Relaxed structures from a DFT study of O at the coincidence interface of Rh(111) with two sheets of graphene

They can include metastable forms and reference structures, such as a clean host or a free molecule. Learned potentials proposed many of the starting structures, and made any amorphous part.

A periodic cell (ORh108), relaxed in r2SCAN+rVV10:
109
Lattice="11.362 0 0 0 11.362 0 0 0 11.362" pbc="T T T"
Rh 7.573 0.002 0
Rh 5.682 1.897 0
Rh 7.571 3.796 -0.001
Rh 1.895 5.685 0
Rh 9.463 5.688 -0.001
Rh 0 7.576 0
Rh 3.792 7.574 -0.001
Rh 5.684 9.465 -0.001
O 0.948 0.95 0.948
Rh 5.683 0.002 1.895
Rh 3.8 1.902 1.9
Rh 7.574 1.897 1.895
Rh 1.9 3.801 1.9
Rh 5.685 3.796 1.896
Rh 9.426 3.833 1.901
Rh -0.001 5.685 1.895
Rh 3.793 5.687 1.895
Rh 7.567 5.691 1.897
Rh 1.895 7.576 1.895
Rh 5.689 7.569 1.897
Rh 9.463 7.574 1.896
Rh 3.831 9.428 1.902
Rh 7.571 9.466 1.896
Rh 11.355 9.459 1.9
Rh 9.457 11.359 1.901
Rh 11.211 2.048 2.046
Rh 2.045 11.212 2.045
Rh 7.571 0.001 3.794
Rh 1.899 1.902 3.8
Rh 5.685 1.898 3.793
Rh 9.425 1.904 3.831
Rh 3.788 3.791 3.788
Rh 7.564 3.796 3.794
Rh 11.354 3.832 3.83
Rh 1.895 5.688 3.794
Rh 5.682 5.684 3.791
Rh 9.463 5.696 3.793
Rh -0.001 7.574 3.793
Rh 3.794 7.565 3.794
Rh 7.574 7.576 3.791
Rh 1.902 9.429 3.831
Rh 5.693 9.465 3.794
Rh 9.468 9.47 3.789
Rh 3.83 11.357 3.83
Rh 11.357 11.359 3.8
Rh 1.895 0.003 5.683
Rh 5.688 -0.001 5.689
Rh 9.463 0.001 5.686
Rh 0 1.897 5.683
Rh 3.793 1.898 5.685
Rh 7.568 1.899 5.69
Rh 1.895 3.795 5.685
Rh 5.682 3.793 5.682
Rh 9.463 3.796 5.695
Rh 3.791 5.683 5.682
Rh 7.573 5.686 5.684
Rh 11.359 5.692 5.69
Rh 1.897 7.569 5.689
Rh 5.683 7.575 5.684
Rh 9.465 7.577 5.682
Rh 3.793 9.465 5.694
Rh 7.574 9.468 5.682
Rh 11.361 9.466 5.685
Rh 0 0.002 7.574
Rh 3.793 0.001 7.572
Rh 7.567 0 7.567
Rh 1.894 1.898 7.574
Rh 5.689 1.899 7.568
Rh 9.463 1.897 7.572
Rh -0.001 3.796 7.571
Rh 3.794 3.795 7.564
Rh 7.574 3.794 7.574
Rh 1.897 5.691 7.567
Rh 5.683 5.686 7.573
Rh 9.466 5.684 7.575
Rh 3.79 7.576 7.575
Rh 7.573 7.575 7.573
Rh 11.359 7.57 7.568
Rh 1.896 9.466 7.571
Rh 5.682 9.468 7.574
Rh 9.463 9.465 7.564
Rh 3.831 1.904 9.425
Rh 1.901 3.833 9.427
Rh 11.355 9.428 9.426
Rh 9.426 11.357 9.427
Rh 5.685 0.001 9.463
Rh 7.572 1.897 9.464
Rh 11.357 1.902 9.457
Rh 5.693 3.796 9.463
Rh 9.468 3.79 9.468
Rh 3.793 5.696 9.463
Rh 7.574 5.684 9.466
Rh 11.361 5.688 9.463
Rh 1.895 7.574 9.464
Rh 5.682 7.576 9.465
Rh 9.462 7.566 9.463
Rh 3.789 9.47 9.468
Rh 7.562 9.466 9.463
Rh 1.9 11.359 9.457
Rh 2.046 2.048 11.211
Rh 11.211 11.214 11.211
Rh 9.456 1.902 11.357
Rh 3.83 3.833 11.355
Rh 11.356 3.802 11.357
Rh 5.689 5.691 11.359
Rh 7.567 7.57 11.359
Rh 9.426 9.428 11.355
Rh 1.9 9.459 11.357
Rh 3.8 11.359 11.357

A periodic cell (ORh108), relaxed in r2SCAN+rVV10:
109
Lattice="11.362 0 0 0 11.362 0 0 0 11.362" pbc="T T T"
Rh 7.572 7.576 0.002
O 1.892 1.895 1.893
Rh 3.935 1.894 1.893
Rh 7.573 1.895 1.893
Rh 11.211 1.895 1.893
Rh 5.697 3.805 1.893
Rh 9.449 3.805 1.893
Rh 1.891 3.939 1.893
Rh 3.801 5.7 1.893
Rh 7.573 5.679 1.893
Rh 11.343 5.7 1.893
Rh 1.892 7.576 1.893
Rh 5.676 7.575 1.893
Rh 9.469 7.576 1.893
Rh 3.802 9.452 1.893
Rh 7.572 9.473 1.893
Rh 11.344 9.452 1.893
Rh 1.892 11.214 1.894
Rh 5.696 11.347 1.893
Rh 9.449 11.347 1.893
Rh 5.697 1.895 3.802
Rh 9.449 1.895 3.803
Rh 3.804 3.807 3.805
Rh 7.573 3.796 3.794
Rh 11.341 3.807 3.806
Rh 1.891 5.7 3.802
Rh 5.686 5.689 3.789
Rh 9.459 5.689 3.79
Rh 3.793 7.576 3.794
Rh 7.573 7.575 3.785
Rh 11.354 7.576 3.793
Rh 1.892 9.451 3.803
Rh 5.687 9.462 3.79
Rh 9.459 9.462 3.79
Rh 3.804 11.343 3.806
Rh 11.341 11.344 3.806
Rh 7.573 11.356 3.794
Rh 1.892 1.894 3.936
Rh 5.685 -0.001 5.688
Rh 3.8 1.895 5.699
Rh 7.573 1.895 5.677
Rh 11.344 1.894 5.698
Rh 1.891 3.804 5.699
Rh 5.686 3.79 5.688
Rh 9.46 3.792 5.688
Rh 3.787 5.689 5.687
Rh 7.573 5.685 5.683
Rh 11.357 5.69 5.688
Rh 1.892 7.575 5.678
Rh 5.682 7.575 5.684
Rh 9.463 7.576 5.684
Rh 3.788 9.462 5.688
Rh 7.572 9.467 5.683
Rh 11.357 9.462 5.688
Rh 1.892 11.348 5.698
Rh 9.459 11.36 5.688
Rh 7.572 0.002 7.574
Rh 1.892 1.895 7.574
Rh 5.676 1.895 7.574
Rh 9.469 1.894 7.574
Rh 3.792 3.796 7.574
Rh 7.573 3.787 7.574
Rh 11.352 3.795 7.574
Rh 1.892 5.679 7.574
Rh 5.681 5.684 7.574
Rh 9.464 5.685 7.575
Rh 0 7.577 7.574
Rh 3.783 7.575 7.574
Rh 7.573 7.576 7.574
Rh 1.891 9.473 7.574
Rh 5.681 9.467 7.574
Rh 9.464 9.467 7.574
Rh 3.793 11.356 7.574
Rh 11.353 11.356 7.574
Rh 11.345 1.894 9.45
Rh 1.892 11.347 9.45
Rh 9.459 -0.001 9.461
Rh 3.801 1.895 9.45
Rh 7.572 1.895 9.471
Rh 1.891 3.804 9.45
Rh 5.687 3.791 9.461
Rh 9.46 3.79 9.461
Rh 3.788 5.689 9.461
Rh 7.573 5.685 9.465
Rh 11.358 5.689 9.461
Rh 1.891 7.576 9.471
Rh 5.682 7.575 9.465
Rh 9.463 7.577 9.465
Rh 3.788 9.462 9.46
Rh 7.572 9.467 9.465
Rh 11.358 9.463 9.461
Rh 5.686 11.36 9.46
Rh 1.891 1.895 11.212
Rh 5.696 1.894 11.346
Rh 9.448 1.895 11.347
Rh 3.805 3.808 11.343
Rh 11.341 3.808 11.342
Rh 1.892 5.7 11.346
Rh 1.892 9.452 11.346
Rh 3.805 11.344 11.342
Rh 11.341 11.344 11.343
Rh 7.572 3.795 11.354
Rh 5.686 5.69 11.358
Rh 9.459 5.689 11.359
Rh 3.792 7.576 11.355
Rh 11.353 7.576 11.354
Rh 5.686 9.462 11.358
Rh 9.459 9.463 11.359
Rh 7.573 11.356 11.354

A periodic cell (ORh107), relaxed in r2SCAN+rVV10:
108
Lattice="11.362 0 0 0 11.362 0 0 0 11.362" pbc="T T T"
O 6.986 10.776 0.576
Rh 1.891 -0.001 1.881
Rh 9.48 0.015 1.879
Rh 5.666 0.06 1.897
Rh 3.78 1.894 1.887
Rh 7.589 1.906 1.88
Rh 11.355 1.89 1.885
Rh 1.894 3.784 1.889
Rh 5.677 3.784 1.885
Rh 9.464 3.781 1.885
Rh 3.786 5.683 1.879
Rh 7.574 5.678 1.882
Rh 11.359 5.68 1.889
Rh 1.896 7.572 1.88
Rh 5.673 7.562 1.89
Rh 9.47 7.567 1.887
Rh 3.775 9.46 1.89
Rh 7.633 9.454 1.894
Rh 11.358 9.465 1.885
Rh 7.588 0.014 3.782
Rh 1.891 1.891 3.782
Rh 5.675 1.895 3.783
Rh 9.471 1.897 3.782
Rh -0.001 3.785 3.776
Rh 3.785 3.789 3.778
Rh 7.571 3.788 3.783
Rh 1.892 5.679 3.777
Rh 5.682 5.683 3.777
Rh 9.465 5.679 3.783
Rh 0.001 7.572 3.778
Rh 3.784 7.571 3.779
Rh 7.574 7.576 3.775
Rh 1.896 9.47 3.777
Rh 5.673 9.459 3.788
Rh 9.469 9.463 3.782
Rh -0.001 11.359 3.782
Rh 3.788 11.36 3.774
Rh -0.001 1.895 5.675
Rh 3.78 1.89 5.671
Rh 7.573 1.894 5.675
Rh 1.892 3.787 5.671
Rh 5.674 3.784 5.67
Rh 9.47 3.786 5.674
Rh -0.001 5.678 5.67
Rh 3.785 5.679 5.671
Rh 7.569 5.661 5.688
Rh 1.892 7.572 5.671
Rh 5.683 7.572 5.666
Rh 9.465 7.568 5.672
Rh 3.785 9.47 5.666
Rh 7.574 9.467 5.672
Rh 11.358 9.461 5.669
Rh 1.874 11.357 5.688
Rh 5.68 11.36 5.672
Rh 9.469 11.36 5.675
Rh 7.575 0 7.58
Rh 1.888 1.895 7.563
Rh 5.677 1.889 7.569
Rh 9.463 1.889 7.572
Rh 3.787 3.786 7.563
Rh 7.569 3.778 7.572
Rh 11.356 3.782 7.568
Rh 1.892 5.679 7.563
Rh 5.673 5.681 7.565
Rh 9.47 5.675 7.563
Rh 3.785 7.572 7.561
Rh 7.571 7.567 7.562
Rh 11.36 7.573 7.563
Rh 1.893 9.46 7.566
Rh 5.678 9.464 7.566
Rh 9.464 9.464 7.569
Rh 3.78 11.358 7.563
Rh 11.352 11.356 7.573
Rh 5.682 0.014 9.443
Rh 7.589 9.469 9.444
Rh 3.78 1.897 9.453
Rh 7.573 1.868 9.483
Rh 11.353 1.889 9.461
Rh 1.887 3.786 9.455
Rh 5.677 3.781 9.46
Rh 9.464 3.778 9.461
Rh -0.001 5.676 9.454
Rh 3.78 5.678 9.459
Rh 7.572 5.675 9.456
Rh 1.892 7.568 9.459
Rh 5.676 7.567 9.455
Rh 9.472 7.567 9.453
Rh 3.78 9.463 9.456
Rh 11.355 9.464 9.46
Rh 1.888 11.36 9.456
Rh 9.441 11.36 9.484
Rh 3.781 0.014 11.335
Rh 11.344 0 11.349
Rh 5.683 1.906 11.335
Rh 7.575 3.77 11.35
Rh 7.589 7.567 11.335
Rh 5.668 9.455 11.291
Rh 9.482 9.468 11.336
Rh 1.888 1.894 11.352
Rh 9.442 1.868 11.351
Rh 3.78 3.787 11.352
Rh 11.353 3.778 11.355
Rh 1.875 5.661 11.354
Rh 5.68 5.679 11.35
Rh 9.469 5.675 11.352
Rh 0 7.567 11.353
Rh 3.788 7.576 11.351
Rh 1.891 9.467 11.351

A periodic cell (C64ORh91), relaxed in r2SCAN+rVV10 with the first 45 atoms held:
156
Lattice="9.3746 2.3196 0 -6.6962 6.9589 0 0 0 22.1977" pbc="T T T"
C -3.356 3.497 15.655
C 5.347 3.485 15.655
C 4 3.873 15.656
C 6.356 4.457 15.656
C 3.663 5.233 15.655
C 4.673 6.205 15.656
C 5.68 2.144 15.91
C 3.005 2.914 15.913
C 7.684 4.075 15.913
C -2.361 4.456 15.91
C 2.336 5.615 15.91
C 4.34 7.546 15.913
C 4.676 1.186 16.094
C 3.344 1.572 16.113
C 7.012 1.767 16.105
C -0.698 2.72 16.113
C 8.012 2.727 16.094
C 1.674 3.304 16.094
C -1.03 4.066 16.094
C 1.343 4.65 16.105
C -2.7 5.798 16.105
C -4.032 6.185 16.094
C 2.008 6.963 16.094
C 3.008 7.923 16.113
C 2.346 0.584 16.37
C 0.992 0.979 16.419
C 0.657 2.349 16.37
C 9.347 2.323 16.37
C -0.012 5.023 16.354
C -0.347 6.391 16.391
C -1.7 6.785 16.354
C 0.67 7.366 16.354
Rh 0.968 2.531 18.628
Rh 9.034 2.502 18.628
Rh -0.329 4.842 18.623
Rh -4.348 7.182 18.628
Rh -1.699 7.15 18.623
Rh 0.985 7.182 18.623
Rh -1.703 2.513 18.7
Rh 3.668 2.546 18.7
Rh 6.334 2.536 18.697
Rh -3.027 4.827 18.697
Rh 5.01 4.845 18.724
Rh 2.348 4.853 18.697
Rh 3.69 7.157 18.7
Rh 0.991 0.979 0.795
Rh 3.674 0.977 0.799
Rh -3.028 3.299 0.796
Rh -0.349 3.303 0.799
Rh 2.332 3.3 0.798
Rh 5.011 3.299 0.796
Rh 7.686 3.299 0.798
Rh -4.365 5.616 0.798
Rh -1.687 5.618 0.792
Rh 0.991 5.618 0.792
Rh 3.67 5.616 0.796
Rh -0.348 7.938 0.793
Rh 2.328 7.935 0.799
Rh -1.69 2.526 2.991
Rh 0.989 2.528 2.987
Rh 3.67 2.527 2.991
Rh 6.35 2.523 2.985
Rh 9.025 2.523 2.987
Rh -3.025 4.849 2.985
Rh -0.351 4.846 2.987
Rh 2.326 4.845 2.985
Rh 5.009 4.845 2.984
Rh -4.364 7.165 2.987
Rh -1.686 7.167 2.987
Rh 0.992 7.163 2.987
Rh 3.67 7.163 2.99
Rh -0.352 1.738 5.163
Rh 2.317 1.763 5.163
Rh 5.001 1.756 5.184
Rh -1.688 4.066 5.184
Rh 0.987 4.071 5.183
Rh 3.668 4.076 5.182
Rh 6.346 4.071 5.181
Rh -5.691 6.398 5.162
Rh -3.028 6.397 5.183
Rh -0.349 6.392 5.179
Rh 2.335 6.397 5.184
Rh 5.01 6.392 5.181
Rh 0.994 8.71 5.184
Rh 0.989 0.98 7.327
Rh 3.672 0.974 7.35
Rh -3.028 3.3 7.348
Rh 2.33 3.297 7.342
Rh 5.007 3.3 7.348
Rh 7.687 3.302 7.343
Rh -4.37 5.62 7.343
Rh -1.688 5.617 7.331
Rh 0.991 5.621 7.332
Rh 3.668 5.62 7.347
Rh -0.353 7.94 7.332
Rh -0.346 3.306 7.35
Rh 2.321 7.939 7.351
Rh -1.679 2.535 9.496
Rh 0.984 2.523 9.488
Rh 3.668 2.512 9.496
Rh 9.028 2.524 9.489
Rh 6.351 2.575 9.497
Rh -3.075 4.825 9.498
Rh -0.34 4.771 9.538
Rh 2.369 4.817 9.498
Rh 5.007 4.845 9.514
Rh -4.368 7.17 9.489
Rh -1.761 7.195 9.54
Rh 1.051 7.21 9.54
Rh 3.655 7.17 9.496
O -0.352 6.394 10.633
C 5.012 4.864 12.497
C -3.354 3.514 12.579
C 5.347 3.505 12.579
C 3.667 5.252 12.578
C -0.012 0.029 12.741
C 2.336 0.61 12.741
C -0.346 1.384 12.722
C -1.683 1.77 12.654
C 1.999 1.965 12.721
C 0.659 2.353 12.741
C 4.343 2.538 12.666
C 3.002 2.93 12.652
C -2.015 3.128 12.666
C 6.686 3.117 12.661
C 2.662 4.287 12.659
C -3.688 4.867 12.661
C -5.032 5.252 12.654
C -5.367 6.603 12.722
C 3.332 6.605 12.665
C 7.017 1.77 12.849
C 0.324 3.705 12.836
C 1.33 4.674 12.849
C -3.023 7.183 12.837
C 1.663 8.342 12.836
C 4.679 1.192 12.854
C -1.017 4.092 12.855
C -2.687 5.827 12.851
C 1.999 6.988 12.853
C -1.353 5.44 12.988
C 0.998 6.023 12.986
C -0.682 7.767 12.987
C -0.345 6.41 13.088
Rh -0.34 1.75 20.838
Rh 2.325 1.747 20.837
Rh 5.011 1.738 20.829
Rh -1.676 4.081 20.829
Rh 0.985 4.061 20.819
Rh 3.661 4.064 20.838
Rh 6.361 4.068 20.838
Rh -5.707 6.4 20.838
Rh -3.033 6.403 20.82
Rh -0.348 6.392 20.82
Rh 2.317 6.397 20.829
Rh 5.006 6.404 20.838
Rh 1.004 8.711 20.82

A periodic cell (C64ORh91), relaxed in r2SCAN+rVV10 with the first 45 atoms held:
156
Lattice="9.3746 2.3196 0 -6.6962 6.9589 0 0 0 22.1977" pbc="T T T"
C -3.356 3.497 15.655
C 5.347 3.485 15.655
C 4 3.873 15.656
C 6.356 4.457 15.656
C 3.663 5.233 15.655
C 4.673 6.205 15.656
C 5.68 2.144 15.91
C 3.005 2.914 15.913
C 7.684 4.075 15.913
C -2.361 4.456 15.91
C 2.336 5.615 15.91
C 4.34 7.546 15.913
C 4.676 1.186 16.094
C 3.344 1.572 16.113
C 7.012 1.767 16.105
C -0.698 2.72 16.113
C 8.012 2.727 16.094
C 1.674 3.304 16.094
C -1.03 4.066 16.094
C 1.343 4.65 16.105
C -2.7 5.798 16.105
C -4.032 6.185 16.094
C 2.008 6.963 16.094
C 3.008 7.923 16.113
C 2.346 0.584 16.37
C 0.992 0.979 16.419
C 0.657 2.349 16.37
C 9.347 2.323 16.37
C -0.012 5.023 16.354
C -0.347 6.391 16.391
C -1.7 6.785 16.354
C 0.67 7.366 16.354
Rh 0.968 2.531 18.628
Rh 9.034 2.502 18.628
Rh -0.329 4.842 18.623
Rh -4.348 7.182 18.628
Rh -1.699 7.15 18.623
Rh 0.985 7.182 18.623
Rh -1.703 2.513 18.7
Rh 3.668 2.546 18.7
Rh 6.334 2.536 18.697
Rh -3.027 4.827 18.697
Rh 5.01 4.845 18.724
Rh 2.348 4.853 18.697
Rh 3.69 7.157 18.7
Rh 0.991 0.979 0.798
Rh 3.676 0.978 0.794
Rh -3.029 3.299 0.794
Rh -0.351 3.304 0.794
Rh 2.332 3.3 0.798
Rh 5.01 3.3 0.794
Rh 7.685 3.299 0.798
Rh -4.365 5.616 0.798
Rh -1.687 5.618 0.788
Rh 0.991 5.618 0.788
Rh 3.67 5.615 0.794
Rh -0.348 7.938 0.788
Rh 2.327 7.933 0.794
Rh -1.685 2.523 2.987
Rh 0.989 2.523 2.987
Rh 3.664 2.524 2.987
Rh 6.35 2.522 2.982
Rh 9.029 2.526 2.987
Rh -0.351 4.845 2.982
Rh 2.325 4.845 2.982
Rh 5.008 4.845 2.981
Rh -3.026 4.85 2.982
Rh -4.369 7.167 2.987
Rh -1.688 7.167 2.982
Rh 0.992 7.164 2.982
Rh 3.669 7.17 2.986
Rh -0.358 1.757 5.173
Rh 2.335 1.759 5.174
Rh 5.014 1.755 5.173
Rh -1.694 4.078 5.171
Rh 0.988 4.075 5.174
Rh 3.67 4.077 5.176
Rh 6.341 4.073 5.175
Rh -5.706 6.384 5.173
Rh -3.027 6.393 5.175
Rh -0.35 6.393 5.178
Rh 2.326 6.386 5.172
Rh 5.009 6.389 5.174
Rh 0.989 8.711 5.174
Rh 0.989 0.98 7.299
Rh 3.667 0.984 7.334
Rh -3.031 3.303 7.339
Rh -0.353 3.298 7.333
Rh 2.329 3.292 7.34
Rh 5.01 3.3 7.34
Rh 7.691 3.304 7.338
Rh -4.376 5.622 7.338
Rh -1.693 5.622 7.34
Rh 0.989 5.615 7.34
Rh 3.665 5.616 7.34
Rh -0.346 7.941 7.34
Rh 2.331 7.938 7.334
Rh -1.724 2.547 9.485
Rh 3.702 2.545 9.488
Rh 6.357 2.521 9.496
Rh 8.963 2.48 9.513
Rh 0.977 2.604 9.514
Rh -0.358 4.849 9.49
Rh 2.319 4.839 9.499
Rh 5.006 4.848 9.507
Rh -3.031 4.858 9.496
Rh -4.295 7.135 9.516
Rh 3.665 7.128 9.485
Rh -1.683 7.169 9.49
Rh 0.988 7.156 9.491
O 0.991 0.981 10.593
C 4.964 4.939 12.505
C -3.402 3.59 12.576
C 5.3 3.58 12.562
C 3.62 5.328 12.572
C -1.726 1.844 12.731
C 4.292 2.615 12.671
C 2.951 3.002 12.739
C -2.062 3.199 12.672
C 6.641 3.196 12.665
C 2.617 4.358 12.668
C -3.74 4.942 12.697
C 3.289 6.682 12.686
C 4.628 1.266 12.798
C 6.972 1.846 12.787
C -1.062 4.166 12.792
C 1.281 4.746 12.787
C -5.081 5.33 12.768
C -1.397 5.519 12.82
C -2.736 5.905 12.815
C 0.946 6.099 12.81
C 1.951 7.066 12.798
C -0.729 7.838 12.811
C -0.397 1.461 12.932
C 1.954 2.042 12.94
C 0.611 2.428 12.946
C 0.278 3.778 12.856
C -0.393 6.486 12.858
C -3.072 7.258 12.884
C 1.616 8.42 12.868
C -0.06 0.105 12.963
C 2.288 0.686 12.975
C -5.414 6.674 12.964
Rh -0.339 1.749 20.837
Rh 2.323 1.746 20.837
Rh 5.011 1.738 20.827
Rh -1.676 4.08 20.827
Rh 0.986 4.059 20.819
Rh 3.66 4.063 20.837
Rh 6.361 4.067 20.837
Rh -5.707 6.402 20.837
Rh -3.035 6.403 20.819
Rh -0.348 6.392 20.818
Rh 2.318 6.397 20.827
Rh 5.006 6.404 20.837
Rh 1.005 8.713 20.819

A periodic cell (C64ORh91), relaxed in r2SCAN+rVV10 with the first 45 atoms held:
156
Lattice="9.3746 2.3196 0 -6.6962 6.9589 0 0 0 22.1977" pbc="T T T"
C -3.356 3.497 15.655
C 5.347 3.485 15.655
C 4 3.873 15.656
C 6.356 4.457 15.656
C 3.663 5.233 15.655
C 4.673 6.205 15.656
C 5.68 2.144 15.91
C 3.005 2.914 15.913
C 7.684 4.075 15.913
C -2.361 4.456 15.91
C 2.336 5.615 15.91
C 4.34 7.546 15.913
C 4.676 1.186 16.094
C 3.344 1.572 16.113
C 7.012 1.767 16.105
C -0.698 2.72 16.113
C 8.012 2.727 16.094
C 1.674 3.304 16.094
C -1.03 4.066 16.094
C 1.343 4.65 16.105
C -2.7 5.798 16.105
C -4.032 6.185 16.094
C 2.008 6.963 16.094
C 3.008 7.923 16.113
C 2.346 0.584 16.37
C 0.992 0.979 16.419
C 0.657 2.349 16.37
C 9.347 2.323 16.37
C -0.012 5.023 16.354
C -0.347 6.391 16.391
C -1.7 6.785 16.354
C 0.67 7.366 16.354
Rh 0.968 2.531 18.628
Rh 9.034 2.502 18.628
Rh -0.329 4.842 18.623
Rh -4.348 7.182 18.628
Rh -1.699 7.15 18.623
Rh 0.985 7.182 18.623
Rh -1.703 2.513 18.7
Rh 3.668 2.546 18.7
Rh 6.334 2.536 18.697
Rh -3.027 4.827 18.697
Rh 5.01 4.845 18.724
Rh 2.348 4.853 18.697
Rh 3.69 7.157 18.7
Rh 0.99 0.984 0.799
Rh 3.673 0.982 0.794
Rh -3.031 3.304 0.795
Rh -0.352 3.309 0.795
Rh 2.33 3.303 0.799
Rh 5.009 3.304 0.795
Rh 7.684 3.304 0.798
Rh -4.367 5.622 0.798
Rh -1.69 5.623 0.79
Rh 0.989 5.622 0.789
Rh 3.668 5.62 0.795
Rh -0.349 7.942 0.79
Rh 2.325 7.938 0.797
Rh -1.69 2.529 2.988
Rh 0.985 2.533 2.99
Rh 3.663 2.533 2.987
Rh 6.347 2.53 2.983
Rh 9.024 2.532 2.989
Rh -3.029 4.856 2.983
Rh -0.353 4.852 2.982
Rh 2.322 4.851 2.982
Rh 5.005 4.852 2.981
Rh -4.371 7.174 2.989
Rh -1.689 7.173 2.983
Rh 0.989 7.17 2.982
Rh 3.666 7.172 2.988
Rh -0.358 1.757 5.177
Rh 2.327 1.762 5.178
Rh 5 1.768 5.173
Rh -1.692 4.081 5.178
Rh 0.985 4.077 5.173
Rh 3.665 4.084 5.178
Rh 6.341 4.082 5.181
Rh -5.709 6.403 5.178
Rh -3.034 6.401 5.175
Rh -0.36 6.405 5.173
Rh 2.332 6.405 5.173
Rh 5.011 6.401 5.174
Rh 0.983 8.72 5.177
Rh 0.981 0.989 7.333
Rh 3.662 0.994 7.333
Rh -3.03 3.31 7.344
Rh -0.35 3.31 7.341
Rh 2.318 3.315 7.342
Rh 4.999 3.314 7.343
Rh 7.678 3.307 7.341
Rh -4.37 5.628 7.336
Rh -1.69 5.632 7.343
Rh 0.985 5.631 7.303
Rh 3.663 5.634 7.342
Rh -0.36 7.949 7.34
Rh 2.322 7.943 7.339
Rh -1.695 2.533 9.501
Rh 0.982 2.497 9.483
Rh 3.659 2.541 9.499
Rh 6.341 2.544 9.498
Rh 9.021 2.534 9.495
Rh -0.429 4.813 9.521
Rh 2.389 4.825 9.521
Rh -3.035 4.863 9.499
Rh 5.006 4.858 9.51
Rh -4.375 7.182 9.491
Rh -1.732 7.202 9.482
Rh 3.695 7.2 9.487
Rh 0.973 7.261 9.517
O 0.972 5.637 10.589
C 5.031 4.74 12.518
C -1.991 3.003 12.646
C 6.71 2.994 12.646
C 5.37 3.382 12.576
C -3.667 4.742 12.617
C 3.689 5.127 12.647
C 6.043 5.708 12.558
C 4.363 7.446 12.65
C -0.322 1.26 12.742
C 4.365 2.417 12.652
C 3.024 2.807 12.705
C 7.715 3.966 12.66
C -5.345 6.478 12.72
C 3.355 6.48 12.722
C -4.339 7.445 12.72
C 2.022 1.84 12.757
C 0.683 2.228 12.791
C -0.991 3.966 12.83
C 2.688 4.161 12.773
C -2.662 5.704 12.755
C -2.999 7.057 12.758
C -1.993 8.024 12.768
C 0.347 8.606 12.816
C 2.69 9.184 12.759
C 0.35 3.58 12.895
C -1.326 5.319 12.891
C 2.025 6.865 12.916
C -0.657 7.638 12.886
C 1.686 8.217 12.85
C 1.358 4.544 12.966
C 1.022 5.899 13.038
C -0.323 6.286 13.015
Rh 2.322 1.75 20.837
Rh 5.01 1.741 20.827
Rh -0.34 1.753 20.837
Rh -1.678 4.083 20.829
Rh 0.985 4.063 20.818
Rh 3.659 4.066 20.838
Rh 6.359 4.07 20.838
Rh -5.708 6.403 20.837
Rh -3.035 6.405 20.818
Rh -0.349 6.394 20.818
Rh 2.316 6.4 20.828
Rh 5.005 6.407 20.837
Rh 1.004 8.715 20.82
